Relaxed point defects in GaInN2 (Pna21)

Each is one defect in a periodic cell, named by the atoms that it adds and removes. Nearby atoms may have rearranged, and its site needn't be the most stable one. Unless it was free, the lattice is the bulk crystal's, which may come from another functional.

One interstitial N atom (Ga16In16N33, charge -3), loosely relaxed in r2SCAN:
65
Lattice="-5.8019 -6.7409 5.4453 5.8019 -6.7409 5.4453 -5.8019 6.7409 5.4453" pbc="T T T"
N 0.556 -2.439 2.089
Ga -0.526 -0.885 2.657
N -3.337 -2.617 4.575
N -0.367 -0.697 4.567
N -3.455 -5.745 4.849
N -0.563 -4.398 4.784
N -3.453 0.942 4.854
N 2.309 -5.726 4.99
In -5.237 4.196 5.329
Ga -5.331 -5.924 5.387
In -5.276 -2.547 5.387
Ga -5.343 0.864 5.391
Ga -2.416 2.503 5.446
Ga 0.438 -5.888 5.459
Ga 3.36 -4.183 5.484
In 0.429 -2.537 5.534
Ga -2.383 -4.06 5.569
In -2.354 -0.874 5.557
N -1.443 -2.493 6.665
N -5.492 -6.077 7.319
N -5.475 0.791 7.333
N 0.348 -5.991 7.406
N 3.402 -4.116 7.429
N -2.524 2.674 7.384
N 3.419 -7.712 7.491
N -2.769 -4.382 7.498
N 0.521 -9.178 7.556
N -2.329 -7.738 7.596
N -5.17 -2.405 7.55
N -8.031 -0.932 7.622
N 0.859 -2.438 7.745
N -2.512 -0.646 7.886
In -0.616 -4.116 8.042
Ga -3.205 -2.514 8.035
Ga -0.532 -0.998 8.031
Ga 2.402 -9.262 8.108
In 2.393 -5.901 8.115
In -6.19 -4.224 8.126
Ga -6.165 -0.828 8.139
In -6.404 2.559 8.118
Ga -3.38 -9.268 8.158
Ga -0.467 -7.587 8.155
In -3.545 -6.097 8.232
In -3.562 1.038 8.259
N -0.35 -0.764 10.044
N -3.32 -9.377 10.121
N -0.39 -7.475 10.099
N -3.252 -2.664 10.05
N -6.13 -0.746 10.098
N -8.966 -2.615 10.187
N -0.586 -11.077 10.296
N -6.341 -4.327 10.305
N -0.574 -4.317 10.259
N -3.472 -5.848 10.382
In -2.374 -0.819 10.719
Ga -2.448 -4.235 10.83
In -5.241 -2.547 10.834
In -2.376 -7.616 10.915
Ga -5.361 -5.924 10.871
In -8.147 -0.758 10.882
N -5.454 -6.068 12.806
N -2.59 -4.116 12.778
In -3.444 -5.938 13.585
In -6.336 -4.263 13.572
Ga -3.166 -9.27 13.689

One interstitial N atom (Ga16In16N33, charge +2, atomic moments summing to 0.7 μB), loosely relaxed in r2SCAN:
65
Lattice="-5.8019 -6.7409 5.4453 5.8019 -6.7409 5.4453 -5.8019 6.7409 5.4453" pbc="T T T"
N 0.59 -2.407 2.173
N -2.32 -0.957 2.178
Ga -0.45 -0.86 2.737
N -3.238 -2.639 4.7
N -0.382 -0.731 4.668
N 2.333 -5.791 4.904
N -0.458 -4.266 4.891
N -3.479 0.955 4.882
N -3.01 -5.806 5.35
In -2.379 -0.783 5.444
Ga -5.74 -5.926 5.526
Ga 0.477 -5.886 5.479
Ga 3.306 -4.201 5.474
In -5.248 -2.56 5.47
In 0.589 -2.459 5.472
Ga -5.33 0.843 5.481
Ga -2.463 2.486 5.462
In -5.278 4.214 5.466
Ga -2.154 -3.895 5.59
N -5.441 -5.998 7.402
N 0.385 -6.012 7.415
N -2.47 -4.068 7.449
N 3.27 -4.099 7.413
N -5.415 0.736 7.423
N -2.528 2.639 7.403
N 0.604 -9.178 7.631
N -5.214 -2.425 7.624
N 0.587 -2.403 7.635
N -2.333 -0.945 7.604
N -2.289 -7.714 7.694
In -3.409 -5.903 8.137
Ga -3.362 -9.288 8.203
Ga 2.478 -9.273 8.19
Ga -0.384 -7.593 8.22
In 2.394 -5.91 8.165
In -6.336 -4.181 8.18
In -0.45 -4.211 8.216
Ga -3.351 -2.495 8.186
Ga -0.471 -0.85 8.169
Ga -6.229 -0.844 8.173
In -3.413 0.838 8.183
In -6.29 2.543 8.159
N -9.738 0.975 10.014
N -3.26 -9.37 10.131
N -0.309 -7.492 10.149
N -3.261 -2.659 10.113
N -9.083 -2.649 10.129
N -0.456 -0.782 10.125
N -6.11 -0.748 10.13
N -0.628 -11.028 10.331
N -3.463 -5.796 10.345
N -6.391 -4.306 10.333
N -0.538 -4.326 10.356
In -2.313 -7.597 10.829
Ga -5.383 -5.887 10.849
Ga -2.402 -4.211 10.864
In -5.213 -2.594 10.908
In -2.454 -0.868 10.913
In -7.936 -1.171 11.048
N -5.482 -6.01 12.802
N -2.487 -4.086 12.829
N -2.299 -7.704 13.04
In -3.424 -5.926 13.216
Ga -3.341 -9.254 13.625
In -6.329 -4.202 13.602

One interstitial N atom (Ga16In16N33, charge -2, atomic moments summing to 0.8 μB), loosely relaxed in r2SCAN:
65
Lattice="-5.8019 -6.7409 5.4453 5.8019 -6.7409 5.4453 -5.8019 6.7409 5.4453" pbc="T T T"
N 0.564 -2.441 2.107
Ga -0.503 -0.874 2.652
N -3.347 -2.628 4.575
N -0.364 -0.683 4.563
N -3.459 -5.757 4.846
N 2.309 -5.752 4.932
N -0.578 -4.342 4.856
N -3.465 0.952 4.858
Ga -5.333 -5.916 5.391
In -5.291 -2.545 5.391
Ga -5.355 0.864 5.404
Ga -2.418 2.511 5.442
In -5.24 4.19 5.36
Ga 0.439 -5.878 5.459
Ga 3.353 -4.201 5.462
Ga -2.44 -4.099 5.537
In 0.45 -2.491 5.522
In -2.371 -0.854 5.458
N -1.49 -2.385 6.687
N -5.467 -6.062 7.323
N 0.356 -5.992 7.403
N 3.379 -4.13 7.409
N -5.474 0.783 7.355
N -2.518 2.657 7.382
N 3.433 -7.713 7.508
N -2.702 -4.365 7.481
N 0.531 -9.173 7.555
N -2.324 -7.745 7.594
N -5.179 -2.415 7.559
N -8.049 -0.946 7.616
N 0.824 -2.453 7.72
N -2.467 -0.721 7.852
Ga 2.408 -9.271 8.104
In 2.388 -5.907 8.119
In -6.221 -4.23 8.126
In -0.594 -4.13 8.072
Ga -3.248 -2.549 8.069
Ga -0.48 -0.964 8.072
Ga -6.186 -0.837 8.146
Ga -3.37 -9.277 8.162
Ga -0.462 -7.588 8.154
In -3.517 -6.083 8.22
In -3.536 0.995 8.21
In -6.39 2.563 8.156
N -3.315 -9.381 10.12
N -0.388 -7.472 10.101
N -3.261 -2.668 10.063
N -0.347 -0.764 10.062
N -6.142 -0.728 10.099
N -8.986 -2.62 10.171
N -0.587 -11.078 10.294
N -6.348 -4.319 10.303
N -0.574 -4.315 10.273
N -3.47 -5.84 10.371
In -2.371 -0.833 10.75
Ga -2.446 -4.238 10.843
In -5.255 -2.536 10.836
In -2.376 -7.613 10.907
Ga -5.355 -5.907 10.867
In -8.155 -0.775 10.881
N -5.443 -6.057 12.807
N -2.566 -4.119 12.791
In -3.432 -5.935 13.58
In -6.324 -4.249 13.572
Ga -3.188 -9.286 13.673

One interstitial Ga atom (Ga17In16N32, charge +3), loosely relaxed in r2SCAN:
65
Lattice="-5.8019 -6.7409 5.4453 5.8019 -6.7409 5.4453 -5.8019 6.7409 5.4453" pbc="T T T"
N 0.568 -2.405 2.209
Ga -0.507 -0.843 2.726
N -3.34 -2.533 4.625
N -0.382 -0.734 4.666
N 2.414 -5.791 4.81
N -3.502 0.928 4.849
N -0.605 -4.381 4.926
N -3.371 -5.808 4.958
Ga 0.615 -5.917 5.317
Ga -2.534 -4.044 5.294
Ga 3.395 -4.207 5.396
In 0.532 -2.536 5.383
In -2.371 -0.805 5.433
Ga -2.46 2.476 5.42
Ga -5.324 -5.899 5.462
In -5.316 -2.522 5.455
Ga -5.354 0.84 5.455
In -5.309 4.208 5.508
Ga -1.588 -5.851 6.588
N 0.245 -5.966 7.343
N 3.241 -4.123 7.333
N -5.489 -6.006 7.393
N -2.46 -4.227 7.364
N -5.401 0.726 7.4
N -2.516 2.681 7.359
N -2.283 -7.538 7.484
N 0.586 -2.371 7.533
N 0.575 -9.166 7.577
N 3.439 -7.674 7.556
N -5.202 -2.453 7.614
N -2.304 -0.986 7.596
N -8.108 -0.965 7.676
Ga -3.347 -9.237 8.139
Ga 2.439 -9.238 8.121
In 2.373 -5.902 8.133
In -6.378 -4.198 8.144
In -3.376 0.84 8.091
In -6.31 2.512 8.149
Ga -0.403 -7.663 8.233
Ga -3.338 -2.533 8.169
Ga -6.201 -0.857 8.156
Ga -0.43 -0.828 8.164
In -3.637 -5.91 8.347
In -0.436 -4.031 8.314
N -9.184 -2.779 10.036
N -3.243 -9.352 10.078
N -0.403 -7.47 10.137
N -3.249 -2.664 10.102
N -6.157 -0.738 10.127
N -0.318 -0.739 10.11
N -0.528 -11.066 10.321
N -6.392 -4.327 10.311
N -3.497 -5.798 10.433
N -0.584 -4.322 10.396
In -8.231 -1.068 10.594
In -2.333 -0.849 10.836
In -2.385 -7.578 10.94
Ga -5.394 -5.897 10.933
Ga -2.456 -4.224 10.936
In -5.258 -2.57 10.862
N -5.426 -5.986 12.869
N -2.517 -4.096 12.88
Ga -3.374 -9.296 13.537
In -3.42 -5.897 13.598
In -6.322 -4.196 13.604

One interstitial Ga atom (Ga17In16N32, charge +1), loosely relaxed in r2SCAN:
65
Lattice="-5.8019 -6.7409 5.4453 5.8019 -6.7409 5.4453 -5.8019 6.7409 5.4453" pbc="T T T"
N 0.575 -2.385 2.139
Ga -0.427 -0.812 2.704
N -3.118 -2.591 4.502
N -0.348 -0.708 4.639
N -3.477 0.925 4.849
N -3.455 -5.763 4.875
N 2.297 -5.784 4.877
N -0.532 -4.293 4.851
Ga -5.364 -5.832 5.347
Ga -2.389 -4.187 5.321
Ga 0.44 -5.865 5.435
Ga 3.354 -4.212 5.374
In 0.53 -2.509 5.407
In -2.36 -0.833 5.412
Ga -5.337 0.806 5.423
In -5.274 4.2 5.422
Ga -2.543 2.513 5.46
Ga -4.59 -3.632 6.818
N 3.25 -4.111 7.346
N 0.337 -5.959 7.364
N -5.416 -5.875 7.374
N -2.618 -4.033 7.367
N -5.42 0.673 7.371
N -2.636 2.643 7.366
N 0.602 -9.158 7.625
N -2.348 -7.706 7.553
N 3.522 -7.604 7.576
N 0.561 -2.428 7.574
N -8.099 -0.979 7.601
N -2.275 -0.9 7.605
Ga 2.577 -9.24 8.017
Ga -0.485 -7.544 8.058
In 2.323 -5.909 8.13
In -6.266 2.526 8.13
Ga -3.363 -9.253 8.171
In -3.388 -5.959 8.177
In -0.524 -4.184 8.152
Ga -6.247 -0.865 8.223
Ga -0.392 -0.833 8.165
In -3.434 0.84 8.172
N -5.173 -2.513 8.292
In -6.556 -4.292 8.427
Ga -3.16 -2.381 8.43
N -0.706 -11.185 10.023
N -0.404 -7.436 10.015
N -3.273 -9.35 10.109
N -9.081 -2.652 10.068
N -0.305 -0.733 10.104
In 0.492 -9.338 10.16
N -6.221 -0.676 10.168
N -3.433 -5.78 10.308
N -0.529 -4.344 10.309
N -3.109 -2.581 10.305
N -6.404 -4.351 10.543
In -5.23 -2.495 10.765
In -8.22 -0.845 10.844
In -2.343 -7.586 10.891
Ga -5.288 -5.934 10.892
Ga -2.376 -4.248 10.91
In -2.283 -0.71 10.9
N -5.33 -6.064 12.809
N -2.458 -4.144 12.825
In -6.378 -4.286 13.311
Ga -3.37 -9.266 13.573
In -3.368 -5.908 13.604

One interstitial Ga atom (Ga17In16N32, charge +2, atomic moments summing to 0.8 μB), loosely relaxed in r2SCAN:
65
Lattice="-5.8019 -6.7409 5.4453 5.8019 -6.7409 5.4453 -5.8019 6.7409 5.4453" pbc="T T T"
N 0.595 -2.367 2.138
Ga -0.426 -0.815 2.716
N -3.198 -2.58 4.612
N -0.347 -0.691 4.648
N -3.45 -5.778 4.846
N -0.519 -4.304 4.829
N 2.321 -5.782 4.865
N -3.483 0.962 4.855
In -5.304 -2.448 5.148
Ga -5.384 -5.919 5.281
Ga -2.349 -4.191 5.3
Ga 0.458 -5.89 5.411
Ga 3.33 -4.207 5.411
In 0.536 -2.504 5.399
In -2.354 -0.788 5.415
Ga -5.347 0.87 5.426
In -5.27 4.213 5.424
Ga -2.5 2.534 5.466
Ga -4.435 -4.179 6.786
N 0.348 -5.988 7.351
N -5.351 -5.869 7.388
N -2.574 -4.114 7.384
N 3.206 -4.097 7.361
N -5.421 0.715 7.366
N -2.555 2.634 7.386
N -2.292 -7.742 7.544
N 0.615 -9.146 7.62
N 3.521 -7.631 7.581
N -5.183 -2.496 7.628
N 0.55 -2.412 7.566
N -8.115 -0.967 7.619
N -2.298 -0.908 7.585
Ga 2.521 -9.232 8.115
Ga -0.441 -7.574 8.105
In 2.336 -5.914 8.137
In -0.493 -4.196 8.147
Ga -0.43 -0.833 8.136
In -6.273 2.553 8.103
Ga -3.342 -9.274 8.158
Ga -6.247 -0.844 8.16
In -3.429 0.847 8.154
In -3.306 -6.076 8.306
In -6.558 -4.177 8.344
Ga -3.256 -2.4 8.273
N -3.268 -9.351 10.1
N -0.414 -7.404 10.055
N -9.082 -2.635 10.091
N -0.375 -0.753 10.084
N -6.16 -0.738 10.097
N -0.624 -11.063 10.237
N -3.241 -2.607 10.161
N -0.563 -4.302 10.304
N -3.449 -5.783 10.387
N -6.39 -4.3 10.428
In -8.175 -0.837 10.826
In -2.366 -7.596 10.929
Ga -5.334 -5.882 10.906
Ga -2.416 -4.2 10.896
In -5.254 -2.509 10.894
In -2.363 -0.786 10.884
N -5.396 -6.002 12.838
N -2.483 -4.087 12.828
In -6.336 -4.204 13.515
Ga -3.396 -9.249 13.599
In -3.387 -5.887 13.561

One interstitial In atom (Ga16In17N32, charge +3), loosely relaxed in r2SCAN:
65
Lattice="-5.8019 -6.7409 5.4453 5.8019 -6.7409 5.4453 -5.8019 6.7409 5.4453" pbc="T T T"
N 0.601 -2.369 2.158
N -2.298 -0.922 2.195
Ga -0.427 -0.821 2.732
N -3.29 -2.684 4.705
N -0.368 -0.712 4.67
N -0.441 -4.294 4.789
N 2.4 -5.777 4.875
N -3.468 -5.749 4.913
N -3.48 0.932 4.866
Ga -5.391 -6.07 5.332
Ga 0.527 -5.87 5.387
Ga -2.211 -4.259 5.356
In 0.588 -2.502 5.399
In -2.378 -0.835 5.445
Ga -5.341 0.9 5.433
In -5.249 4.191 5.447
Ga 3.397 -4.2 5.45
Ga -2.512 2.512 5.485
In -4.556 -3.921 6.414
N 0.384 -5.919 7.313
N -5.399 -5.894 7.368
N -2.559 -4.106 7.375
N 3.268 -4.107 7.389
N -5.411 0.702 7.362
N -2.578 2.625 7.414
N -2.358 -7.705 7.508
N 0.581 -2.425 7.558
N -8.113 -0.956 7.644
N -2.303 -0.944 7.605
N 0.572 -9.119 7.704
N -5.195 -2.504 7.831
Ga -0.534 -7.428 7.977
Ga 2.548 -9.271 8.118
In 2.353 -5.9 8.149
Ga -0.432 -0.879 8.132
In -6.254 2.542 8.078
Ga -3.334 -9.257 8.173
In -3.372 -5.996 8.247
In -0.493 -4.169 8.172
Ga -6.23 -0.865 8.152
In -3.426 0.814 8.166
Ga -3.262 -2.435 8.337
In -6.507 -4.222 8.418
In 0.362 -9.023 9.997
N -0.528 -7.22 9.956
N -3.197 -9.352 10.114
N -9.072 -2.656 10.091
N -0.405 -0.823 10.077
N -6.146 -0.711 10.113
N -3.247 -2.617 10.233
N -0.489 -11.049 10.297
N -0.572 -4.281 10.327
N -3.483 -5.77 10.359
N -6.394 -4.317 10.523
In -8.173 -0.855 10.806
In -2.399 -7.546 10.946
Ga -5.334 -5.911 10.931
Ga -2.429 -4.222 10.913
In -5.271 -2.505 10.886
In -2.367 -0.81 10.931
N -5.376 -6.048 12.867
N -2.487 -4.119 12.853
In -6.363 -4.288 13.45
Ga -3.367 -9.267 13.595
In -3.386 -5.897 13.61

One interstitial In atom (Ga16In17N32, charge +1), loosely relaxed in r2SCAN:
65
Lattice="-5.8019 -6.7409 5.4453 5.8019 -6.7409 5.4453 -5.8019 6.7409 5.4453" pbc="T T T"
N 0.577 -2.382 2.143
Ga -0.419 -0.811 2.707
N -3.092 -2.602 4.489
N -0.348 -0.707 4.641
N -0.511 -4.285 4.836
N -3.455 -5.757 4.872
N 2.305 -5.784 4.876
N -3.48 0.914 4.852
Ga -5.371 -5.871 5.302
Ga -2.352 -4.193 5.327
Ga 0.452 -5.847 5.435
Ga 3.368 -4.214 5.373
In 0.541 -2.507 5.404
In -2.361 -0.843 5.419
Ga -5.341 0.807 5.424
In -5.269 4.197 5.431
Ga -2.566 2.503 5.478
In -4.702 -3.597 6.707
N -5.419 -5.873 7.37
N 0.359 -5.935 7.355
N 3.256 -4.118 7.352
N -2.562 -4.045 7.385
N -5.423 0.658 7.373
N -2.657 2.637 7.377
N -2.367 -7.706 7.543
N 0.601 -9.145 7.634
N 3.534 -7.606 7.571
N 0.575 -2.429 7.567
N -8.096 -0.979 7.608
N -2.278 -0.916 7.611
Ga 2.613 -9.249 8.007
Ga -0.512 -7.494 8.005
In 2.331 -5.92 8.132
In -6.254 2.52 8.122
Ga -3.365 -9.253 8.179
In -3.384 -5.952 8.184
In -0.505 -4.177 8.169
Ga -0.391 -0.85 8.155
In -3.439 0.824 8.176
Ga -6.256 -0.86 8.262
N -5.204 -2.497 8.444
In -6.594 -4.313 8.503
Ga -3.157 -2.4 8.454
N -0.699 -11.191 10.003
In 0.475 -9.258 9.979
N -0.442 -7.372 9.96
N -3.261 -9.35 10.114
N -9.079 -2.661 10.069
N -0.311 -0.755 10.092
N -6.239 -0.645 10.207
N -3.435 -5.78 10.314
N -0.518 -4.336 10.322
N -3.094 -2.587 10.327
N -6.417 -4.362 10.601
In -5.23 -2.482 10.768
In -8.236 -0.845 10.844
In -2.337 -7.585 10.901
Ga -5.282 -5.945 10.901
Ga -2.367 -4.254 10.912
In -2.284 -0.712 10.899
N -5.327 -6.078 12.813
N -2.448 -4.158 12.823
In -6.394 -4.309 13.283
Ga -3.364 -9.268 13.572
In -3.366 -5.911 13.603

One interstitial In atom (Ga16In17N32, charge +2, atomic moments summing to 0.8 μB), loosely relaxed in r2SCAN:
65
Lattice="-5.8019 -6.7409 5.4453 5.8019 -6.7409 5.4453 -5.8019 6.7409 5.4453" pbc="T T T"
N 0.592 -2.376 2.148
N -2.279 -0.887 2.16
Ga -0.418 -0.815 2.716
N -3.169 -2.632 4.587
N -0.352 -0.703 4.651
N -0.488 -4.285 4.815
N -3.454 -5.762 4.888
N 2.348 -5.779 4.874
N -3.478 0.927 4.861
Ga -5.364 -5.973 5.307
Ga -2.301 -4.226 5.34
Ga 0.484 -5.851 5.41
Ga 3.377 -4.206 5.413
In 0.558 -2.503 5.404
In -2.361 -0.832 5.428
Ga -5.344 0.854 5.424
In -5.258 4.193 5.436
Ga -2.542 2.511 5.491
In -4.676 -3.749 6.582
N 0.368 -5.923 7.331
N -5.404 -5.878 7.364
N -2.574 -4.078 7.373
N 3.26 -4.117 7.371
N -5.419 0.677 7.364
N -2.618 2.628 7.406
N -2.365 -7.708 7.526
N 0.576 -2.429 7.564
N -8.105 -0.971 7.62
N -2.294 -0.935 7.604
N 0.593 -9.127 7.653
Ga 2.587 -9.258 8.049
Ga -0.523 -7.463 7.979
In 2.332 -5.91 8.143
Ga -0.416 -0.868 8.145
In -6.251 2.531 8.104
Ga -3.349 -9.256 8.182
In -3.374 -5.973 8.214
In -0.506 -4.174 8.165
N -5.209 -2.515 8.224
Ga -6.248 -0.861 8.211
In -3.435 0.812 8.171
Ga -3.203 -2.429 8.396
In -6.568 -4.295 8.485
N -0.486 -7.289 9.947
In 0.437 -9.126 9.956
N -3.236 -9.351 10.119
N -9.073 -2.66 10.079
N -0.356 -0.788 10.085
N -0.595 -11.121 10.157
N -6.195 -0.671 10.164
N -3.455 -5.774 10.336
N -0.544 -4.307 10.32
N -3.159 -2.6 10.286
N -6.403 -4.341 10.586
In -5.245 -2.495 10.78
In -8.204 -0.853 10.826
In -2.362 -7.567 10.917
Ga -5.299 -5.93 10.923
Ga -2.393 -4.241 10.916
In -2.322 -0.755 10.916
N -5.351 -6.066 12.847
N -2.462 -4.141 12.84
In -6.371 -4.289 13.35
Ga -3.365 -9.269 13.583
In -3.371 -5.908 13.606

N in place of one Ga atom (Ga15In16N33, charge +2), loosely relaxed in r2SCAN:
64
Lattice="-5.8019 -6.7409 5.4453 5.8019 -6.7409 5.4453 -5.8019 6.7409 5.4453" pbc="T T T"
N 0.599 -2.45 2.153
Ga -0.453 -0.889 2.606
N -0.321 -0.717 4.561
N -3.27 -2.607 4.654
N 2.288 -5.806 4.85
N -0.658 -4.347 4.888
N -3.462 0.939 4.901
N -3.894 -5.811 4.982
N -5.359 -5.913 5.425
In -5.242 -2.548 5.444
In 0.53 -2.547 5.405
In -2.321 -0.821 5.425
Ga -5.351 0.846 5.443
Ga -2.419 2.513 5.425
In -5.246 4.224 5.442
Ga 0.411 -5.905 5.455
Ga 3.343 -4.315 5.473
Ga -2.531 -4.166 5.482
N -5.423 -6.01 6.983
N 0.37 -6.004 7.405
N -2.547 -4.092 7.402
N 3.282 -4.121 7.389
N -5.435 0.733 7.39
N -2.471 2.626 7.392
N 0.562 -9.176 7.613
N -2.34 -7.693 7.593
N 3.475 -7.686 7.576
N -5.216 -2.402 7.602
N 0.569 -2.392 7.619
N -2.274 -0.936 7.639
Ga 2.45 -9.26 8.145
In -3.431 -5.911 8.076
In -6.303 -4.206 8.064
In -0.529 -4.195 8.149
Ga -0.397 -0.774 8.144
In -3.431 0.841 8.121
Ga -3.318 -9.29 8.165
Ga -0.458 -7.592 8.165
In 2.369 -5.913 8.18
Ga -3.338 -2.496 8.183
Ga -6.27 -0.837 8.166
In -6.344 2.519 8.15
N -3.202 -9.437 10.124
N -0.382 -7.506 10.122
N -9.08 -2.654 10.1
N -3.243 -2.585 10.134
N -6.25 -0.725 10.123
N -3.473 -5.779 10.245
N -6.354 -4.325 10.234
N -0.57 -4.284 10.326
N -0.2 -0.407 10.257
N -0.362 -11.392 10.432
Ga -5.331 -5.877 10.823
In -2.391 -7.563 10.874
Ga -2.456 -4.212 10.877
In -5.291 -2.526 10.865
In -8.25 -0.857 10.886
In -2.357 -0.773 10.874
N -5.415 -5.988 12.76
N -2.55 -4.126 12.844
N -2.352 -7.667 13.063
Ga -3.344 -9.268 13.599
In -3.474 -5.905 13.608
In -6.281 -4.246 13.61

N in place of one Ga atom (Ga15In16N33, charge -2), loosely relaxed in r2SCAN:
64
Lattice="-5.8019 -6.7409 5.4453 5.8019 -6.7409 5.4453 -5.8019 6.7409 5.4453" pbc="T T T"
N 0.575 -2.427 2.227
N -2.354 -0.961 2.225
Ga -0.46 -0.851 2.789
N -3.275 -2.688 4.672
N -3.018 -5.819 4.774
N -0.407 -0.76 4.752
N 2.347 -5.9 4.944
N -0.442 -4.278 4.899
N -3.501 0.935 4.875
Ga -2.342 -4.239 5.43
In -5.279 -2.655 5.422
In -2.429 -0.856 5.412
Ga -2.541 2.531 5.438
Ga 0.45 -5.928 5.453
Ga 3.269 -4.273 5.46
In 0.562 -2.506 5.476
Ga -5.358 0.822 5.463
In -5.455 4.411 5.467
N 0.347 -5.999 7.409
N -2.486 -4.094 7.377
N 3.22 -4.097 7.404
N -5.43 0.712 7.415
N -2.602 2.609 7.387
N 0.581 -9.154 7.597
N -2.312 -7.731 7.617
N -5.491 -6.018 7.608
N -5.228 -2.447 7.578
N -2.341 -0.942 7.588
N 0.539 -2.343 7.675
In -3.47 -5.914 8.017
Ga -0.459 -0.7 8.018
In 2.363 -5.929 8.145
Ga -3.371 -9.272 8.189
Ga 2.456 -9.289 8.167
Ga -0.452 -7.593 8.186
In -6.35 -4.227 8.155
In -0.52 -4.184 8.212
Ga -3.345 -2.545 8.159
Ga -6.259 -0.874 8.167
In -3.439 0.805 8.224
In -6.325 2.531 8.167
N -0.201 0.092 9.831
N -3.245 -9.392 10.14
N -0.343 -7.54 10.138
N -3.274 -2.677 10.094
N -9.196 -2.628 10.15
N -6.121 -0.785 10.109
N -0.696 -11.113 10.167
N -3.454 -5.812 10.254
N 0.159 -12.284 10.369
N -0.558 -4.361 10.353
N -6.442 -4.283 10.353
Ga -5.336 -5.868 10.777
In -2.366 -7.566 10.865
Ga -2.44 -4.251 10.862
In -5.237 -2.55 10.862
In -8.153 -0.888 10.883
In -2.163 -0.928 10.899
N -5.359 -5.925 12.71
N -2.514 -4.102 12.809
N -2.324 -7.72 13.027
In -6.363 -4.186 13.429
Ga -3.376 -9.24 13.649
In -3.405 -5.902 13.644

N in place of one Ga atom (Ga15In16N33, charge +1, atomic moments summing to 0.7 μB), loosely relaxed in r2SCAN:
64
Lattice="-5.8019 -6.7409 5.4453 5.8019 -6.7409 5.4453 -5.8019 6.7409 5.4453" pbc="T T T"
N 0.599 -2.448 2.149
Ga -0.453 -0.888 2.61
N -0.327 -0.713 4.564
N -3.275 -2.617 4.657
N 2.296 -5.802 4.855
N -0.653 -4.347 4.887
N -3.464 0.939 4.898
N -3.892 -5.815 4.985
N -5.366 -5.92 5.434
In -5.264 -2.556 5.432
In 0.53 -2.546 5.406
In -2.328 -0.828 5.424
Ga -5.351 0.849 5.444
Ga -2.423 2.516 5.426
In -5.257 4.23 5.434
Ga 0.418 -5.904 5.451
Ga 3.357 -4.302 5.467
Ga -2.532 -4.188 5.474
N -5.427 -6.013 6.993
N 0.373 -6.003 7.401
N -2.546 -4.093 7.398
N 3.278 -4.119 7.389
N -5.432 0.734 7.391
N -2.477 2.626 7.388
N 0.565 -9.171 7.608
N -2.337 -7.696 7.589
N 3.472 -7.688 7.579
N -5.213 -2.402 7.595
N 0.571 -2.388 7.622
N -2.275 -0.936 7.635
Ga 2.449 -9.262 8.148
In -3.428 -5.913 8.077
In -6.304 -4.203 8.064
In -0.527 -4.194 8.148
In -3.428 0.841 8.127
Ga -3.32 -9.289 8.164
Ga -0.457 -7.591 8.165
In 2.371 -5.912 8.179
Ga -3.338 -2.499 8.181
Ga -6.265 -0.839 8.165
Ga -0.398 -0.773 8.156
In -6.343 2.521 8.154
N -3.206 -9.433 10.12
N -0.379 -7.492 10.118
N -9.078 -2.649 10.103
N -3.244 -2.593 10.129
N -6.233 -0.729 10.12
N -3.475 -5.781 10.246
N -6.358 -4.326 10.236
N -0.571 -4.292 10.321
N -0.209 -0.414 10.262
N -0.375 -11.386 10.436
Ga -5.334 -5.877 10.83
In -2.388 -7.567 10.87
Ga -2.454 -4.214 10.875
In -5.288 -2.53 10.864
In -8.243 -0.839 10.876
In -2.357 -0.783 10.874
N -5.412 -5.983 12.77
N -2.548 -4.122 12.839
N -2.345 -7.672 13.056
Ga -3.343 -9.265 13.602
In -3.463 -5.904 13.621
In -6.287 -4.236 13.626

N in place of one Ga atom (Ga15In16N33, charge -1, atomic moments summing to 0.7 μB), loosely relaxed in r2SCAN:
64
Lattice="-5.8019 -6.7409 5.4453 5.8019 -6.7409 5.4453 -5.8019 6.7409 5.4453" pbc="T T T"
N 0.571 -2.384 2.152
Ga -0.455 -0.823 2.784
N -3.285 -2.662 4.662
N -0.399 -0.761 4.745
N -3.063 -5.798 4.793
N 2.26 -5.803 4.887
N -0.468 -4.241 4.878
N -3.484 0.958 4.873
Ga 0.407 -5.886 5.436
Ga 3.285 -4.271 5.447
Ga -2.356 -4.214 5.423
In -5.288 -2.716 5.407
In -2.423 -0.846 5.423
Ga -5.349 0.86 5.448
Ga -2.493 2.542 5.438
In -5.293 4.419 5.43
In 0.583 -2.5 5.48
N 0.352 -5.999 7.398
N -2.485 -4.074 7.377
N 3.245 -4.097 7.387
N -5.446 0.741 7.389
N -2.575 2.632 7.382
N 0.574 -9.17 7.608
N -2.302 -7.707 7.608
N 3.458 -7.691 7.63
N -5.471 -6.001 7.619
N -5.228 -2.447 7.566
N -2.351 -0.924 7.586
N 0.561 -2.365 7.673
In -3.454 -5.897 8.028
Ga -3.345 -2.524 8.143
Ga -6.25 -0.865 8.141
Ga -0.473 -0.755 8.084
In -6.325 2.561 8.148
Ga 2.453 -9.28 8.164
Ga -3.352 -9.248 8.162
Ga -0.445 -7.594 8.184
In 2.362 -5.902 8.158
In -6.338 -4.221 8.169
In -0.516 -4.185 8.185
In -3.455 0.836 8.172
N -3.217 -9.382 10.113
N -0.324 -7.531 10.134
N -9.105 -2.606 10.116
N -3.231 -2.621 10.097
N -6.096 -0.774 10.089
N -0.498 -0.334 10.052
N -0.673 -11.379 10.203
N -3.436 -5.777 10.271
N -6.403 -4.293 10.368
N -0.528 -4.239 10.351
N 0.081 -12.579 10.455
Ga -5.321 -5.883 10.82
In -2.35 -7.546 10.854
Ga -2.426 -4.216 10.873
In -5.239 -2.55 10.868
In -8.107 -0.845 10.878
In -2.427 -0.801 10.916
N -5.371 -5.984 12.772
N -2.517 -4.088 12.81
N -2.313 -7.702 13.011
In -6.343 -4.227 13.475
Ga -3.343 -9.233 13.614
In -3.395 -5.898 13.649
